Relaxed surfaces of Mn2SeO7 (P-3)

Miller indices refer to the conventional cell with roughly a = 5.0 Å, c = 10.9 Å. A slab's termination, or an adsorbate's site, needn't be the most stable one. Unless it was free, the lattice is the bulk crystal's, which may come from another functional.

A (0001) slab (4 Mn, 14 O and 2 Se atoms, net moment 12 μB), relaxed in r2SCAN+rVV10+U:
20
Lattice="4.9554 0 0 -2.4777 4.2915 0 0 0 23.1932" pbc="T T F"
O 3.43 0.222 7.13
O 0.955 1.21 7.13
O 3.048 2.859 7.13
Mn 0 0 7.992
Mn 2.478 1.43 7.999
O -0.782 1.493 9.261
O 1.576 2.868 9.261
O -0.794 4.222 9.261
Se 0 2.861 9.885
O 0 2.861 11.464
O 2.478 1.43 11.729
Se 2.478 1.43 13.309
O 3.272 0.069 13.932
O 0.902 1.423 13.932
O 3.259 2.799 13.932
Mn 0 0 15.201
Mn 0 2.861 15.194
O -0.571 1.432 16.064
O 1.523 3.081 16.064
O -0.952 4.07 16.064

A (0001) slab (4 Mn, 14 O and 2 Se atoms, net moment 12 μB), relaxed in r2SCAN+rVV10+U:
20
Lattice="4.9554 0 0 -2.4777 4.2915 0 0 0 25.4277" pbc="T T F"
O 2.478 1.43 7.132
Se 2.478 1.43 8.709
O 3.268 0.062 9.334
O 0.898 1.43 9.334
O 3.267 2.799 9.334
Mn 0 0 10.604
Mn 0 2.861 10.604
O -0.58 1.431 11.466
O 1.529 3.074 11.466
O -0.949 4.079 11.466
O 3.426 0.213 13.962
O 0.949 1.218 13.962
O 3.058 2.861 13.962
Mn 0 0 14.823
Mn 2.478 1.43 14.823
O -0.79 1.493 16.094
O 1.58 2.861 16.094
O -0.79 4.229 16.094
Se 0 2.861 16.718
O 0 2.861 18.296

A (0001) slab (8 Mn, 28 O and 4 Se atoms, net moment 24 μB), relaxed in r2SCAN+rVV10+U with the first 22 atoms held:
40
Lattice="4.9554 0 0 -2.4777 4.2915 0 0 0 34.5943" pbc="T T F"
O 0 2.861 11.47
O 2.478 1.43 11.723
Se 2.478 1.43 13.303
O 3.273 0.069 13.925
O 0.901 1.423 13.925
O 3.259 2.8 13.925
Mn 0 0 15.194
Mn 0 2.861 15.187
O -0.579 1.432 16.053
O 1.527 3.074 16.053
O -0.948 4.077 16.053
O 3.425 0.215 18.541
O 0.951 1.218 18.541
O 3.057 2.859 18.541
Mn 0 0 19.4
Mn 2.478 1.43 19.407
O -0.782 1.491 20.67
O 1.577 2.869 20.67
O -0.795 4.223 20.67
Se 0 2.861 21.291
O 0 2.861 22.871
O 2.478 1.43 23.124
O 3.429 0.222 7.134
O 0.955 1.211 7.134
O 3.049 2.859 7.134
Mn 0 0 7.996
Mn 2.478 1.43 8.002
O -0.781 1.493 9.265
O 1.576 2.868 9.265
O -0.794 4.222 9.265
Se 0 2.861 9.89
Se 2.478 1.43 24.705
O 3.272 0.07 25.329
O 0.902 1.423 25.329
O 3.259 2.799 25.329
Mn 0 0 26.598
Mn 0 2.861 26.592
O -0.571 1.432 27.461
O 1.523 3.081 27.461
O -0.952 4.07 27.461

A (0001) slab (8 Mn, 28 O and 4 Se atoms, net moment 24 μB), relaxed in r2SCAN+rVV10+U with the first 20 atoms held:
40
Lattice="4.9554 0 0 -2.4777 4.2915 0 0 0 36.8289" pbc="T T F"
O 3.425 0.215 13.958
O 0.951 1.218 13.958
O 3.057 2.859 13.958
Mn 0 0 14.817
Mn 2.478 1.43 14.824
O -0.782 1.491 16.086
O 1.577 2.869 16.086
O -0.795 4.223 16.086
Se 0 2.861 16.708
O 0 2.861 18.288
O 2.478 1.43 18.541
Se 2.478 1.43 20.121
O 3.273 0.069 20.742
O 0.901 1.423 20.742
O 3.259 2.8 20.742
Mn 0 0 22.012
Mn 0 2.861 22.005
O -0.579 1.432 22.871
O 1.527 3.074 22.871
O -0.948 4.077 22.871
O 2.478 1.43 7.132
Se 2.478 1.43 8.709
O 3.268 0.062 9.334
O 0.898 1.43 9.334
O 3.267 2.799 9.334
Mn 0 0 10.604
Mn 0 2.861 10.604
O -0.58 1.431 11.466
O 1.529 3.074 11.466
O -0.949 4.079 11.466
O 3.426 0.213 25.363
O 0.949 1.218 25.363
O 3.058 2.861 25.363
Mn 0 0 26.224
Mn 2.478 1.43 26.225
O -0.79 1.493 27.495
O 1.58 2.861 27.495
O -0.79 4.229 27.495
Se 0 2.861 28.119
O 0 2.861 29.697
